Relaxed structures from a DFT study of these cases:
- triethylaluminium adsorbed on a full inhibitor layer of (dimethylamino)trimethylsilane (bound by SiMe3(NMe2) → SiC5H14N* + ½ H2; 1.9 per nm²) on bare Ru(0001)
- the reaction AlEt3 → AlEt2* + Et* (AlEt3 = triethylaluminium) at a full inhibitor layer of (dimethylamino)trimethylsilane (bound by SiMe3(NMe2) → SiC5H14N* + ½ H2; 1.9 per nm²) on bare Ru(0001)
- triethylaluminium adsorbed on a full inhibitor layer of (dimethylamino)trimethylsilane (bound by SiMe3(NMe2) → SiC5H14N* + ½ H2; 1.9 per nm²), less one molecule per cell, on bare Ru(0001)
- the reaction AlEt3 → AlEt2* + Et* (AlEt3 = triethylaluminium) at a full inhibitor layer of (dimethylamino)trimethylsilane (bound by SiMe3(NMe2) → SiC5H14N* + ½ H2; 1.9 per nm²), less one molecule per cell, on bare Ru(0001)

They can include metastable forms and reference structures, such as a clean host or a free molecule. Learned potentials proposed many of the starting structures, and made any amorphous part.

A slab (AlC21H57N3Ru100Si3), relaxed in r2SCAN+rVV10 with the first 50 atoms held:
185
Lattice="13.485 0 0 -6.7425 11.6784 0 0 0 27.5" pbc="T T F"
Ru 0 1.557 6
Ru 2.697 1.557 6
Ru 5.394 1.557 6
Ru 8.091 1.557 6
Ru 10.788 1.557 6
Ru -1.349 3.893 6
Ru 1.348 3.893 6
Ru 4.045 3.893 6
Ru 6.742 3.893 6
Ru 9.439 3.893 6
Ru -2.697 6.229 6
Ru 0 6.229 6
Ru 2.697 6.229 6
Ru 5.394 6.229 6
Ru 8.091 6.229 6
Ru -4.046 8.564 6
Ru -1.349 8.564 6
Ru 1.348 8.564 6
Ru 4.045 8.564 6
Ru 6.742 8.564 6
Ru -5.394 10.9 6
Ru -2.697 10.9 6
Ru 0 10.9 6
Ru 2.697 10.9 6
Ru 5.394 10.9 6
Ru 1.348 0.779 8.126
Ru 4.045 0.779 8.126
Ru 6.742 0.779 8.126
Ru 9.439 0.779 8.126
Ru 12.136 0.779 8.126
Ru 0 3.114 8.126
Ru 2.697 3.114 8.126
Ru 5.394 3.114 8.126
Ru 8.091 3.114 8.126
Ru 10.788 3.114 8.126
Ru -1.349 5.45 8.126
Ru 1.348 5.45 8.126
Ru 4.045 5.45 8.126
Ru 6.742 5.45 8.126
Ru 9.439 5.45 8.126
Ru -2.697 7.786 8.126
Ru 0 7.786 8.126
Ru 2.697 7.786 8.126
Ru 5.394 7.786 8.126
Ru 8.091 7.786 8.126
Ru -4.046 10.121 8.126
Ru -1.349 10.121 8.126
Ru 1.348 10.121 8.126
Ru 4.045 10.121 8.126
Ru 6.742 10.121 8.126
Ru 2.702 1.57 10.24
Ru 6.741 3.894 10.249
Ru 9.439 3.884 10.242
Ru 8.084 6.232 10.241
Ru -4.065 8.548 10.229
Ru 4.042 8.565 10.246
Ru 0.006 1.565 10.256
Ru 5.396 1.559 10.251
Ru 8.083 1.562 10.252
Ru 10.784 1.562 10.259
Ru -1.341 3.891 10.258
Ru 1.345 3.891 10.252
Ru 4.048 3.899 10.25
Ru -2.687 6.223 10.256
Ru 0.003 6.221 10.255
Ru 2.699 6.227 10.255
Ru 5.392 6.23 10.253
Ru -1.345 8.558 10.256
Ru 1.345 8.571 10.267
Ru 6.736 8.563 10.261
Ru -5.392 10.917 10.251
Ru -2.688 10.891 10.256
Ru 0.006 10.885 10.256
Ru 2.69 10.888 10.254
Ru 5.385 10.898 10.256
Ru 1.329 0.753 12.326
Ru 4.04 0.794 12.286
Ru 6.73 0.818 12.279
Ru 9.453 0.801 12.29
Ru 12.088 0.79 12.278
Ru 2.73 3.119 12.296
Ru 5.395 3.111 12.303
Ru 8.09 3.104 12.293
Ru 10.764 3.117 12.291
Ru -1.338 5.445 12.288
Ru 6.733 5.444 12.307
Ru 9.455 5.409 12.285
Ru 1.361 5.466 12.291
Ru 4.05 5.458 12.301
Ru -2.714 7.772 12.309
Ru 0.009 7.756 12.316
Ru 2.722 7.754 12.294
Ru 5.374 7.786 12.299
Ru -4.045 10.087 12.28
Ru 4.066 10.11 12.293
Ru -1.354 10.158 12.344
Ru 6.741 10.15 12.317
Ru 0.001 3.107 12.405
Ru 8.104 7.78 12.353
Ru 1.371 10.134 12.396
C -4.289 8.34 14.116
C 0.787 0.033 14.261
H 9.569 5.686 14.295
H -3.217 7.972 14.264
H -4.205 9.453 14.288
H 6.784 10.868 14.334
H 6.886 6.039 14.398
C -1.476 10.589 14.445
H 9.295 0.434 14.533
H 0.352 7.407 14.485
N 0.202 3.079 14.703
H 2.335 3.091 14.702
H 1.569 4.701 14.657
N 1.463 10.298 14.672
H -5.033 11.335 14.722
H -1.441 11.667 14.675
H 7.548 0.644 14.808
H 3.539 9.906 14.795
H 11.132 1.269 14.919
H -0.743 4.952 14.923
H 2.514 8.469 14.93
H -2.428 10.235 14.857
H -1.839 3.562 15.009
C 8.415 0.028 15.061
C 1.493 3.69 15.081
H 6.067 8.387 15.221
C 2.597 9.521 15.212
C -0.855 3.927 15.301
H 7.109 4.484 15.267
Si 0.091 1.368 15.362
H 9.395 4.328 15.437
C 9.484 5.413 15.369
C 7.063 5.564 15.39
H -1.164 7.505 15.389
C -0.139 7.882 15.358
Si -0.125 9.75 15.37
C 11.785 1.053 15.77
H -3.075 5.739 15.845
Si 8.44 7.884 15.797
H 6.213 5.822 16.021
N 8.325 6.072 15.988
H 4.916 11.675 16.023
H 8.617 0.121 16.136
C 6.733 8.567 16.07
H 1.594 3.771 16.171
H 0.391 7.49 16.234
H 6.802 9.648 16.22
H 2.647 9.606 16.307
H -0.782 3.952 16.399
H 11.447 1.65 16.622
H 7.995 2.932 16.726
H 2.14 1.401 16.809
C 1.062 1.329 16.966
H 6.295 8.135 16.973
H -2.858 8.18 16.959
H -3.852 9.632 17.006
C -3.879 8.541 17.094
C -0.151 10.273 17.173
H -0.266 11.353 17.286
H 0.865 0.367 17.45
H 6.487 3.486 17.402
H -1.802 6.29 17.473
C 7.563 3.426 17.61
H 0.765 2.11 17.67
H -1.012 9.803 17.658
H 0.737 9.965 17.732
H 10.586 4.043 17.839
Al 8.359 5.237 17.925
H 5.295 6.362 18.048
H -4.192 8.292 18.109
C 10.27 4.916 18.432
C -2.067 5.927 18.472
H 7.32 1.535 18.732
C 7.788 2.521 18.832
H -1.148 5.508 18.898
H 8.852 2.35 19.015
C 5.72 6.135 19.032
H 7.417 7.473 18.956
C 7.233 6.4 19.087
H -2.319 6.809 19.066
H 5.494 5.083 19.225
H 10.149 4.505 19.448
H 7.382 2.969 19.746
H 5.157 6.727 19.761
H 7.578 6.197 20.112

A slab (AlC21H57N3Ru100Si3), relaxed in r2SCAN+rVV10 with the first 50 atoms held:
185
Lattice="13.485 0 0 -6.7425 11.6784 0 0 0 27.5" pbc="T T F"
Ru 0 1.557 6
Ru 2.697 1.557 6
Ru 5.394 1.557 6
Ru 8.091 1.557 6
Ru 10.788 1.557 6
Ru -1.349 3.893 6
Ru 1.348 3.893 6
Ru 4.045 3.893 6
Ru 6.742 3.893 6
Ru 9.439 3.893 6
Ru -2.697 6.229 6
Ru 0 6.229 6
Ru 2.697 6.229 6
Ru 5.394 6.229 6
Ru 8.091 6.229 6
Ru -4.046 8.564 6
Ru -1.349 8.564 6
Ru 1.348 8.564 6
Ru 4.045 8.564 6
Ru 6.742 8.564 6
Ru -5.394 10.9 6
Ru -2.697 10.9 6
Ru 0 10.9 6
Ru 2.697 10.9 6
Ru 5.394 10.9 6
Ru 1.348 0.779 8.126
Ru 4.045 0.779 8.126
Ru 6.742 0.779 8.126
Ru 9.439 0.779 8.126
Ru 12.136 0.779 8.126
Ru 0 3.114 8.126
Ru 2.697 3.114 8.126
Ru 5.394 3.114 8.126
Ru 8.091 3.114 8.126
Ru 10.788 3.114 8.126
Ru -1.349 5.45 8.126
Ru 1.348 5.45 8.126
Ru 4.045 5.45 8.126
Ru 6.742 5.45 8.126
Ru 9.439 5.45 8.126
Ru -2.697 7.786 8.126
Ru 0 7.786 8.126
Ru 2.697 7.786 8.126
Ru 5.394 7.786 8.126
Ru 8.091 7.786 8.126
Ru -4.046 10.121 8.126
Ru -1.349 10.121 8.126
Ru 1.348 10.121 8.126
Ru 4.045 10.121 8.126
Ru 6.742 10.121 8.126
Ru -0.005 1.566 10.249
Ru 2.709 1.564 10.248
Ru 8.098 1.552 10.244
Ru 10.782 1.562 10.231
Ru 4.033 3.894 10.222
Ru 0.011 6.224 10.235
Ru 8.083 6.216 10.244
Ru -4.033 8.568 10.233
Ru -1.334 8.561 10.231
Ru 6.744 8.556 10.248
Ru -5.378 10.887 10.241
Ru -2.696 10.907 10.25
Ru 5.387 1.565 10.252
Ru -1.344 3.875 10.256
Ru 1.34 3.883 10.262
Ru 6.724 3.905 10.257
Ru 9.442 3.887 10.269
Ru -2.695 6.227 10.255
Ru 2.697 6.227 10.25
Ru 5.403 6.222 10.25
Ru 1.359 8.565 10.259
Ru 4.047 8.56 10.25
Ru 0.014 10.885 10.281
Ru 2.688 10.902 10.257
Ru 5.382 10.909 10.263
Ru 1.36 0.756 12.296
Ru 4.012 0.761 12.293
Ru 6.722 0.797 12.288
Ru 9.481 0.79 12.289
Ru 12.177 0.763 12.34
Ru 2.736 3.116 12.29
Ru 8.101 3.118 12.304
Ru 10.777 3.099 12.29
Ru -1.339 5.431 12.276
Ru 4.053 5.438 12.294
Ru 9.462 5.429 12.304
Ru 1.37 5.467 12.281
Ru 6.725 5.486 12.333
Ru 2.733 7.734 12.286
Ru -2.65 7.765 12.29
Ru 0.004 7.786 12.35
Ru 5.381 7.764 12.313
Ru -4.066 10.07 12.346
Ru -1.357 10.102 12.319
Ru 4.037 10.122 12.292
Ru 6.697 10.131 12.273
Ru 0 3.134 12.4
Ru 5.431 3.081 12.354
Ru 8.123 7.794 12.382
Ru 1.39 10.105 12.404
C -0.076 0.278 14.059
H 6.699 1.237 14.133
C 6.414 2.343 14.103
C -1.01 8.618 14.071
H 1.066 0.467 14.167
C -4.735 8.883 14.18
H -1.379 9.713 14.2
H 7.395 2.829 14.361
H 9.12 5.066 14.391
H -1.854 8.03 14.49
H 6.561 10.943 14.497
Si 7.402 7.521 14.573
H -5.19 9.767 14.642
N -0.004 3.146 14.717
H -3.828 8.624 14.73
H 3.178 8.609 14.721
H 3.604 10.335 14.663
H 1.724 4.364 14.768
H -0.551 5.186 14.754
N 1.531 9.953 14.771
H 8.597 0.357 14.898
H 2.051 2.63 14.89
H -1.906 4.055 14.891
H 10.433 1.989 14.972
H -3.346 6.418 15.014
H 1.781 6.672 15.02
C 2.917 9.594 15.111
H 4.635 1.776 15.192
C 1.367 3.426 15.204
C -0.877 4.236 15.2
H 6.858 4.797 15.175
H 5.622 9.126 15.163
Si -0.602 1.539 15.332
C 5.473 2.469 15.312
C 9.37 5.694 15.279
H 0.213 11.508 15.326
H 5.051 3.472 15.391
Si 0.341 8.705 15.361
C 1.269 11.26 15.404
H 5.122 7.493 15.572
C 5.967 8.184 15.591
C 11.077 1.634 15.782
N 8.164 6.357 15.791
C 1.242 7.147 15.842
H 9.771 5.012 16.03
H 10.748 0.627 16.051
C 7.178 5.287 16.102
H 0.514 6.436 16.24
H 3.083 9.605 16.2
H 5.987 2.233 16.253
H 1.392 3.512 16.297
H -0.836 4.332 16.296
H 1.545 11.243 16.466
H 6.311 5.703 16.61
H 6.264 8.351 16.631
H 10.94 2.268 16.663
H 1.945 7.368 16.651
H 1.352 0.971 16.813
H 7.642 4.546 16.758
H -3.614 9.481 16.786
H -1.047 10.21 16.836
C 0.282 1.148 16.938
C -0.438 9.313 16.956
H -5.334 9.762 17.017
H -2.275 6.469 17.334
H -1.101 8.523 17.324
H 13.338 0.23 17.351
C -4.475 9.201 17.4
Al 8.73 7.246 17.627
H 0.149 1.93 17.691
H 0.3 9.502 17.74
C -3.044 6.326 18.108
H 10.325 5.236 18.197
H -4.278 9.6 18.404
H 6.271 7.086 18.565
H 6.961 4.685 18.912
C 7.278 6.854 18.938
C -2.523 6.879 19.443
H -2.357 7.96 19.391
C 7.265 5.473 19.606
H 7.448 7.613 19.718
H -1.578 6.426 19.761
H 8.257 5.197 19.976
H -3.243 6.714 20.25
H 6.58 5.418 20.459

A slab (AlC16H43N2Ru100Si2), relaxed in r2SCAN+rVV10 with the first 50 atoms held:
164
Lattice="13.485 0 0 -6.7425 11.6784 0 0 0 25" pbc="T T F"
Ru 0 1.557 6
Ru 2.697 1.557 6
Ru 5.394 1.557 6
Ru 8.091 1.557 6
Ru 10.788 1.557 6
Ru -1.349 3.893 6
Ru 1.348 3.893 6
Ru 4.045 3.893 6
Ru 6.742 3.893 6
Ru 9.439 3.893 6
Ru -2.697 6.229 6
Ru 0 6.229 6
Ru 2.697 6.229 6
Ru 5.394 6.229 6
Ru 8.091 6.229 6
Ru -4.046 8.564 6
Ru -1.349 8.564 6
Ru 1.348 8.564 6
Ru 4.045 8.564 6
Ru 6.742 8.564 6
Ru -5.394 10.9 6
Ru -2.697 10.9 6
Ru 0 10.9 6
Ru 2.697 10.9 6
Ru 5.394 10.9 6
Ru 1.348 0.779 8.126
Ru 4.045 0.779 8.126
Ru 6.742 0.779 8.126
Ru 9.439 0.779 8.126
Ru 12.136 0.779 8.126
Ru 0 3.114 8.126
Ru 2.697 3.114 8.126
Ru 5.394 3.114 8.126
Ru 8.091 3.114 8.126
Ru 10.788 3.114 8.126
Ru -1.349 5.45 8.126
Ru 1.348 5.45 8.126
Ru 4.045 5.45 8.126
Ru 6.742 5.45 8.126
Ru 9.439 5.45 8.126
Ru -2.697 7.786 8.126
Ru 0 7.786 8.126
Ru 2.697 7.786 8.126
Ru 5.394 7.786 8.126
Ru 8.091 7.786 8.126
Ru -4.046 10.121 8.126
Ru -1.349 10.121 8.126
Ru 1.348 10.121 8.126
Ru 4.045 10.121 8.126
Ru 6.742 10.121 8.126
Ru 10.788 1.55 10.25
Ru 8.091 1.561 10.249
Ru 9.43 3.886 10.242
Ru -2.696 6.24 10.237
Ru 0.008 6.224 10.246
Ru 5.402 6.232 10.238
Ru -1.352 8.557 10.222
Ru 4.039 8.566 10.238
Ru -5.388 10.913 10.244
Ru 0.002 1.567 10.253
Ru 2.689 1.564 10.257
Ru 5.39 1.569 10.261
Ru -1.339 3.892 10.252
Ru 1.343 3.892 10.26
Ru 4.048 3.897 10.256
Ru 6.748 3.898 10.254
Ru 2.686 6.229 10.259
Ru 8.091 6.226 10.264
Ru 6.745 8.547 10.264
Ru -4.048 8.555 10.267
Ru 1.343 8.578 10.265
Ru -2.694 10.887 10.258
Ru 0.006 10.885 10.251
Ru 2.685 10.896 10.254
Ru 5.392 10.902 10.252
Ru 1.336 0.75 12.341
Ru 4.043 0.766 12.293
Ru 6.717 0.795 12.304
Ru 9.461 0.803 12.293
Ru 12.106 0.756 12.278
Ru 2.711 3.124 12.31
Ru 5.4 3.108 12.286
Ru 8.11 3.102 12.302
Ru 10.755 3.13 12.285
Ru 9.525 5.411 12.29
Ru -1.369 5.48 12.283
Ru 1.346 5.484 12.292
Ru 4.019 5.47 12.29
Ru -2.679 7.779 12.295
Ru -0.015 7.767 12.29
Ru 2.687 7.781 12.284
Ru 5.355 7.819 12.28
Ru -4.048 10.102 12.287
Ru 4.078 10.116 12.285
Ru 6.722 10.121 12.277
Ru -1.351 10.153 12.332
Ru -0.011 3.12 12.393
Ru 6.672 5.41 12.425
Ru 8.083 7.812 12.43
Ru 1.39 10.121 12.409
C -1.169 11.4 14.078
H 6.304 0.604 14.205
Al 8.211 6.096 14.313
H 3.089 3.511 14.431
H 3.937 5.691 14.392
H 4.652 0.123 14.547
C 1.25 0.416 14.454
H 7.064 8.951 14.451
H 5.875 4.073 14.607
C 6.082 5.155 14.577
N -0.103 3.105 14.688
H 11.264 3.178 14.656
H -0.323 7.747 14.722
C 7.799 8.185 14.736
N 1.452 10.259 14.719
H 8.317 0.709 14.839
H 11.947 1.542 14.832
H -3.914 9.436 14.845
H -6.346 11.467 14.751
H 3.128 11.539 14.752
H -4.588 11.576 14.802
H 0.949 4.94 14.878
H -0.817 5.087 14.86
H 4.971 7.012 14.935
H 1.854 8.181 14.924
C 4.84 5.927 15.001
H 3.272 9.236 14.996
C -1.417 2.591 15.125
C 0.02 4.477 15.223
Si -0.286 10.216 15.237
C 2.117 11.502 15.176
Si 1.203 2.021 15.345
H 9.05 3.316 15.308
H -1.863 8.318 15.316
C 2.224 9.137 15.299
C 2.819 2.956 15.351
H 6.774 5.231 15.442
H 7.182 7.595 15.446
C -0.787 8.43 15.446
H 3.64 2.259 15.542
C -4.529 8.811 15.506
H 10.179 5.59 15.831
H -3.865 8.049 15.921
C 9.105 5.403 15.961
H 4.534 5.68 16.028
H 2.818 3.705 16.149
H -1.533 2.679 16.214
C 8.872 3.909 16.214
H -0.004 4.477 16.323
H -4.879 9.438 16.335
H 2.196 11.524 16.271
H 2.171 9.149 16.397
H 7.841 3.705 16.52
H -0.521 8.086 16.452
H 8.806 5.979 16.848
H 6.543 0.358 16.97
H 9.519 3.51 17.002
C -0.419 10.967 16.957
C 0.811 1.731 17.166
H -0.045 1.068 17.309
H -1.449 10.837 17.306
H 1.678 1.24 17.62
H 0.63 2.649 17.731
H 0.23 10.472 17.685

A slab (AlC16H43N2Ru100Si2), relaxed in r2SCAN+rVV10 with the first 50 atoms held:
164
Lattice="13.485 0 0 -6.7425 11.6784 0 0 0 25" pbc="T T F"
Ru 0 1.557 6
Ru 2.697 1.557 6
Ru 5.394 1.557 6
Ru 8.091 1.557 6
Ru 10.788 1.557 6
Ru -1.349 3.893 6
Ru 1.348 3.893 6
Ru 4.045 3.893 6
Ru 6.742 3.893 6
Ru 9.439 3.893 6
Ru -2.697 6.229 6
Ru 0 6.229 6
Ru 2.697 6.229 6
Ru 5.394 6.229 6
Ru 8.091 6.229 6
Ru -4.046 8.564 6
Ru -1.349 8.564 6
Ru 1.348 8.564 6
Ru 4.045 8.564 6
Ru 6.742 8.564 6
Ru -5.394 10.9 6
Ru -2.697 10.9 6
Ru 0 10.9 6
Ru 2.697 10.9 6
Ru 5.394 10.9 6
Ru 1.348 0.779 8.126
Ru 4.045 0.779 8.126
Ru 6.742 0.779 8.126
Ru 9.439 0.779 8.126
Ru 12.136 0.779 8.126
Ru 0 3.114 8.126
Ru 2.697 3.114 8.126
Ru 5.394 3.114 8.126
Ru 8.091 3.114 8.126
Ru 10.788 3.114 8.126
Ru -1.349 5.45 8.126
Ru 1.348 5.45 8.126
Ru 4.045 5.45 8.126
Ru 6.742 5.45 8.126
Ru 9.439 5.45 8.126
Ru -2.697 7.786 8.126
Ru 0 7.786 8.126
Ru 2.697 7.786 8.126
Ru 5.394 7.786 8.126
Ru 8.091 7.786 8.126
Ru -4.046 10.121 8.126
Ru -1.349 10.121 8.126
Ru 1.348 10.121 8.126
Ru 4.045 10.121 8.126
Ru 6.742 10.121 8.126
Ru 4.057 3.889 10.23
Ru 9.448 3.89 10.25
Ru 2.691 6.239 10.242
Ru 5.387 6.227 10.236
Ru 8.073 6.227 10.239
Ru -4.052 8.546 10.243
Ru 6.75 8.546 10.23
Ru -1.344 8.564 10.248
Ru 4.036 8.564 10.227
Ru -5.39 10.922 10.244
Ru 0.007 1.568 10.256
Ru 2.688 1.559 10.26
Ru 5.396 1.558 10.253
Ru 8.088 1.552 10.258
Ru 10.786 1.56 10.257
Ru -1.341 3.894 10.254
Ru 1.345 3.892 10.255
Ru 6.73 3.906 10.254
Ru -2.692 6.221 10.267
Ru -0.003 6.224 10.253
Ru 1.344 8.575 10.268
Ru -2.684 10.896 10.257
Ru 0.007 10.882 10.265
Ru 2.69 10.898 10.253
Ru 5.389 10.906 10.252
Ru 4.053 0.801 12.284
Ru 6.735 0.803 12.278
Ru 9.469 0.784 12.291
Ru 12.118 0.756 12.277
Ru 2.736 3.132 12.31
Ru 5.386 3.111 12.294
Ru 8.089 3.081 12.293
Ru 10.784 3.113 12.285
Ru 4 5.419 12.294
Ru 9.428 5.449 12.323
Ru -1.338 5.463 12.289
Ru 1.369 5.482 12.283
Ru -2.661 7.766 12.298
Ru 0.008 7.763 12.302
Ru 2.726 7.755 12.298
Ru 5.398 7.846 12.304
Ru -4.054 10.089 12.28
Ru 4.088 10.11 12.284
Ru 6.706 10.12 12.264
Ru 1.34 0.767 12.355
Ru -0.019 3.125 12.394
Ru 6.823 5.422 12.442
Ru 8.121 7.853 12.356
Ru 1.383 10.137 12.4
Ru -1.348 10.155 12.354
H 9.123 5.378 14.178
Al 5.177 6.307 14.247
C -4.746 8.777 14.212
H -4.4 9.865 14.167
C 7.976 5.193 14.26
H 8.18 2.99 14.439
C -1.402 10.656 14.445
C 1.336 0.565 14.491
H 2.978 3.725 14.492
H -2.758 7.875 14.522
H 5.425 0.065 14.628
H 9.474 0.388 14.551
H 11.182 3.12 14.604
H 0.073 7.418 14.597
N -0.181 3.155 14.683
N 1.537 10.315 14.693
H 2.302 0.153 14.819
H 7.736 0.687 14.836
H 11.947 1.527 14.836
H -0.978 5.112 14.776
H 7.804 8.914 14.77
H 3.598 9.852 14.815
H -6.178 11.527 14.803
H 0.793 5.031 14.871
H 7.737 6.025 14.933
H 2.524 8.446 14.885
H -2.37 10.367 14.87
C 7.866 3.88 15.031
C 8.572 0.029 15.084
C -1.475 2.587 15.105
C -3.705 8.064 15.067
C -0.132 4.54 15.187
C 2.642 9.482 15.21
H 6.838 3.689 15.345
Si 1.168 2.152 15.387
C 2.73 3.166 15.412
H -4.055 7.095 15.42
Si -0.065 9.828 15.402
C -0.091 7.967 15.538
H 3.579 2.506 15.613
H 8.522 3.866 15.913
H -1.054 7.64 15.935
H -3.424 8.659 15.947
H 8.782 0.102 16.16
H 11.864 2.696 16.189
H 2.695 3.923 16.203
C 5.168 6.467 16.216
H 0.685 7.635 16.235
H -0.203 4.568 16.285
H 5.639 8.602 16.256
H 2.687 9.519 16.309
H 4.111 6.542 16.506
H 7.019 7.57 16.584
H 5.532 5.543 16.68
C 5.944 7.676 16.754
C 0.729 1.839 17.192
C -0.09 10.436 17.185
H -0.096 1.134 17.308
H -0.168 11.523 17.256
H 1.604 1.392 17.674
H -0.974 10.018 17.676
H 0.486 2.747 17.75
H 5.803 7.82 17.831
H 0.78 10.117 17.766
